Relaxed crystal structures

SrLa3Sc2Ir2O12 (P1), relaxed in r2SCAN:
{"group": "P1", "cell": {"a": 5.647, "b": 5.709, "c": 7.976, "alpha": 90.15, "beta": 89.81, "gamma": 89.56}, "sites": [["Sr", "1a", 0.9904, 0.0367, 0.2495], ["La", "1a", 0.51, 0.5405, 0.2526], ["La", "1a", 0.0114, 0.9561, 0.75], ["La", "1a", 0.4936, 0.4572, 0.7502], ["Sc", "1a", 0.5013, 0, 0.0047], ["Sc", "1a", -0.0002, 0.4966, 0.4965], ["Ir", "1a", -0.0008, 0.4997, -0.0011], ["Ir", "1a", 0.5016, -0.0021, 0.5019], ["O", "1a", 0.0834, 0.4847, 0.2449], ["O", "1a", 0.4285, 0.9767, 0.2546], ["O", "1a", 0.9191, 0.5171, 0.7526], ["O", "1a", 0.5856, 0.0192, 0.7496], ["O", "1a", 0.7034, 0.2983, 0.0398], ["O", "1a", 0.7852, 0.7857, 0.4632], ["O", "1a", 0.2874, 0.7106, 0.9526], ["O", "1a", 0.2154, 0.2087, 0.5487], ["O", "1a", 0.2081, 0.2147, 0.9515], ["O", "1a", 0.2934, 0.7083, 0.5459], ["O", "1a", 0.7889, 0.78, 0.0376], ["O", "1a", 0.7021, 0.2917, 0.4616]]}

Sr4HfIr2TaO12 (R-3), relaxed in r2SCAN:
{"group": "R-3", "cell": {"a": 5.679, "c": 27.46}, "sites": [["Sr", "6c", 0, 0, 0.1242], ["Sr", "6c", 0, 0, 0.3734], ["Hf", "3a", 0, 0, 0], ["Ta", "3b", 0, 0, 0.5], ["Ir", "6c", 0, 0, 0.2488], ["O", "18f", 0.337, 0.2135, 0.0429], ["O", "18f", 0.3271, 0.208, 0.5407]]}

SrLa3Al2Ir2O12 (P1), relaxed in r2SCAN:
{"group": "P1", "cell": {"a": 5.524, "b": 5.467, "c": 7.753, "alpha": 89.89, "beta": 90.19, "gamma": 90.12}, "sites": [["Sr", "1a", 0.9942, 0.0159, 0.2495], ["La", "1a", 0.5036, 0.5194, 0.2495], ["La", "1a", 0.0033, 0.9798, 0.7502], ["La", "1a", 0.499, 0.4809, 0.7502], ["Al", "1a", 0.5004, -0.0003, 0.0026], ["Al", "1a", -0.0013, 0.4983, 0.4971], ["Ir", "1a", 0, 0.4984, 0], ["Ir", "1a", 0.4987, -0.0007, 0.4995], ["O", "1a", 0.0664, 0.5001, 0.2594], ["O", "1a", 0.4421, 0.983, 0.2401], ["O", "1a", 0.9366, 0.4981, 0.741], ["O", "1a", 0.5639, 0.0119, 0.7587], ["O", "1a", 0.7092, 0.2719, 0.0318], ["O", "1a", 0.7753, 0.7596, 0.4728], ["O", "1a", 0.2839, 0.7328, 0.9601], ["O", "1a", 0.2204, 0.237, 0.5365], ["O", "1a", 0.2368, 0.218, 0.9644], ["O", "1a", 0.2601, 0.7195, 0.5396], ["O", "1a", 0.7613, 0.7772, 0.0238], ["O", "1a", 0.7321, 0.2833, 0.4669]]}

RbBa3Sr4Ir4Ta4O24 (P-43m), relaxed in r2SCAN:
{"group": "P-43m", "cell": {"a": 8.031}, "sites": [["Rb", "1a", 0, 0, 0], ["Sr", "1b", 0.5, 0.5, 0.5], ["Ba", "3c", 0, 0.5, 0.5], ["Sr", "3d", 0.5, 0, 0], ["Ta", "4e", 0.2478, 0.2478, 0.2478], ["Ir", "4e", 0.75, 0.75, 0.75], ["O", "12i", 0.253, 0.253, 0.0035], ["O", "12i", 0.2503, 0.2503, 0.4964]]}
